Relaxed structures: R-3m CuAlO2(01-12) on Fd-3m C(100)

2 cells of CuAlO2(01-12) on 5 of C(100), with [2-1-10] along [01-3]; the film is strained by −0.7% and −4.3% in the plane and +2.4% along its normal. The learned potential PET-MAD placed the film on the substrate, for up to three pairs of terminations. DFT then relaxed up to 6 Å on each side of the interface, with the rest of the substrate held and the rest of the film rigid, and the same atoms of each slab alone.

The interface (16 Al, 80 C, 16 Cu, 10 H and 32 O atoms), relaxed in r2SCAN+rVV10:
154
Lattice="2.5165 5.0329 0 -5.0329 2.5165 0 0 0 48" pbc="T T F"
H -0.246 1.26 7.124
H -2.762 3.776 7.124
H -0.246 3.776 7.124
H -2.762 6.292 7.124
H -0.246 6.293 7.124
H -1.362 1.256 7.889
H -3.878 3.772 7.889
H -1.362 3.772 7.889
H 1.154 3.772 7.889
H -1.362 6.288 7.889
C -2.368 1.259 8.141
C 0.148 1.259 8.141
C -2.368 3.776 8.141
C 0.148 3.776 8.141
C -2.368 6.292 8.141
C -2.522 2.517 8.976
C -0.005 2.517 8.976
C -2.522 5.034 8.976
C -0.005 5.033 8.976
C 2.511 5.034 8.976
C -3.776 2.517 9.875
C -1.26 2.517 9.875
C 1.256 2.517 9.875
C -1.26 5.033 9.875
C 1.256 5.033 9.875
C -1.258 1.258 10.758
C -3.774 3.774 10.758
C -1.258 3.775 10.758
C 1.259 3.775 10.758
C -1.258 6.291 10.758
C -2.517 1.258 11.646
C 0 1.258 11.646
C -2.517 3.774 11.646
C 0 3.774 11.646
C -2.517 6.291 11.646
C 0 0 12.532
C -2.517 2.517 12.532
C 0 2.517 12.532
C -2.517 5.033 12.532
C 0 5.033 12.532
C -3.775 2.517 13.422
C -1.258 2.517 13.422
C 1.258 2.517 13.422
C -1.258 5.033 13.422
C 1.258 5.033 13.422
C -1.258 1.258 14.312
C -3.775 3.775 14.312
C -1.258 3.775 14.312
C 1.258 3.775 14.312
C -1.258 6.291 14.312
C -2.516 1.258 15.201
C 0 1.258 15.201
C -2.517 3.775 15.201
C 0 3.775 15.201
C -2.517 6.291 15.201
C 0 0 16.091
C -2.517 2.517 16.091
C 0 2.517 16.091
C -2.517 5.033 16.091
C 0 5.033 16.091
C -3.775 2.517 16.981
C -1.258 2.517 16.981
C 1.258 2.517 16.981
C -1.258 5.033 16.981
C 1.258 5.033 16.981
C -1.254 1.248 17.874
C -3.777 3.783 17.874
C -1.255 3.775 17.859
C 1.255 3.775 17.875
C -1.26 6.292 17.867
C -2.508 3.793 18.732
C 0.004 6.271 18.74
C -0.003 1.257 18.798
C -0.005 3.752 18.767
C -2.521 6.316 18.769
C -2.504 2.523 19.56
C -0.01 4.972 19.642
C -2.503 5.09 19.63
C -5.018 2.527 19.709
C -0.024 2.499 19.705
C -3.668 2.511 20.513
C -1.26 5.052 20.548
C -1.343 2.511 20.551
C -3.748 5.032 20.576
C 1.217 5.022 20.602
C -3.405 3.758 21.328
C -1.696 1.25 21.392
C 1.239 3.735 21.441
C -1.599 3.799 21.368
C -0.818 6.317 21.39
O -4.031 3.638 22.621
O -3.153 6.16 22.688
Cu -0.149 4.012 22.752
Cu -0.956 1.6 23.208
Al -1.329 6.825 23.279
Al -2.647 4.355 23.508
O -2.354 2.626 24.101
O -1.126 5.137 24.057
O -2.055 7.188 25.111
O -3.323 4.682 25.196
Al -2.973 2.911 25.823
Cu 0.152 2.906 25.81
Al -1.706 5.455 25.827
Cu 1.446 5.459 25.756
O -1.376 3.704 26.435
O -0.107 6.207 26.43
O -3.498 3.184 27.639
O -2.235 5.711 27.641
Cu 0 1.441 28.239
Al -1.887 3.957 28.24
Cu 1.259 3.958 28.239
Al -0.629 6.473 28.24
O -1.532 2.203 28.803
O -0.274 4.719 28.803
O -2.287 4.159 30.091
O -1.029 6.676 30.091
Al -1.932 2.406 30.654
Cu -3.819 4.924 30.654
Al -0.673 4.923 30.654
Cu -2.561 7.44 30.654
O -0.319 3.168 31.218
O 0.94 5.685 31.218
O -2.332 2.609 32.506
O -1.073 5.125 32.506
Cu -3.863 3.373 33.068
Al -0.718 3.372 33.069
Cu -2.605 5.89 33.068
Al 0.54 5.888 33.069
O -0.363 1.618 33.633
O 0.895 4.134 33.633
O -1.118 3.575 34.92
O 0.14 6.091 34.92
Al -0.762 1.821 35.484
Cu -2.65 4.339 35.483
Al 0.496 4.338 35.484
Cu -1.391 6.856 35.483
O 0.841 2.592 36.063
O 2.099 5.108 36.063
O -1.248 2.064 37.312
O 0.01 4.581 37.312
Cu -2.783 2.834 37.883
Al 0.342 2.842 37.91
Cu -1.524 5.351 37.883
Al 1.6 5.358 37.91
O -4.326 3.603 38.445
O -3.068 6.119 38.445
O -0.099 3.061 39.803
O 1.16 5.577 39.803
Al 0.38 1.251 40.265
Cu -1.666 3.848 40.345
Al 1.638 3.767 40.265
Cu -0.408 6.364 40.345
O -3.218 4.622 40.931
O -1.959 7.139 40.931

The strained slab of R-3m CuAlO2(01-12) alone (16 Al, 16 Cu and 32 O atoms), relaxed in r2SCAN+rVV10:
64
Lattice="2.5165 5.0329 0 -5.0329 2.5165 0 0 0 32" pbc="T T F"
O -4.407 3.603 6.927
O -3.149 6.119 6.927
Cu -0.921 1.86 7.526
Cu 0.338 4.376 7.526
Al -2.973 4.459 7.596
Al -1.714 6.975 7.596
O -2.492 2.645 8.057
O -1.233 5.162 8.057
O -3.302 4.624 9.406
O -2.044 7.14 9.406
Al -2.937 2.869 9.948
Al -1.679 5.385 9.948
Cu 0.189 2.879 9.979
Cu 1.447 5.395 9.979
O -1.35 3.648 10.546
O -0.092 6.165 10.546
O -3.448 3.125 11.789
O -2.189 5.642 11.789
Cu 0.043 1.381 12.377
Al -1.845 3.896 12.378
Cu 1.301 3.897 12.377
Al -0.586 6.413 12.378
O -1.49 2.142 12.942
O -0.232 4.659 12.942
O -2.245 4.099 14.23
O -0.987 6.615 14.23
Al -1.889 2.346 14.793
Cu -3.777 4.863 14.792
Al -0.631 4.862 14.793
Cu -2.518 7.38 14.792
O -0.276 3.108 15.357
O 0.982 5.625 15.357
O -2.289 2.548 16.644
O -1.031 5.065 16.644
Cu -3.821 3.313 17.207
Al -0.676 3.312 17.208
Cu -2.563 5.829 17.207
Al 0.583 5.828 17.208
O -0.321 1.558 17.771
O 0.937 4.074 17.771
O -1.076 3.514 19.059
O 0.183 6.031 19.059
Al -0.72 1.761 19.622
Cu -2.607 4.279 19.621
Al 0.538 4.277 19.622
Cu -1.349 6.795 19.621
O 0.883 2.531 20.202
O 2.141 5.048 20.202
O -1.206 2.004 21.451
O 0.053 4.52 21.451
Cu -2.74 2.774 22.021
Al 0.384 2.781 22.049
Cu -1.482 5.29 22.021
Al 1.642 5.298 22.049
O -4.284 3.542 22.584
O -3.026 6.059 22.584
O -0.056 3.001 23.941
O 1.202 5.517 23.941
Al 0.422 1.19 24.404
Al 1.681 3.707 24.404
Cu -1.624 3.787 24.484
Cu -0.366 6.304 24.484
O -3.175 4.562 25.07
O -1.917 7.078 25.07
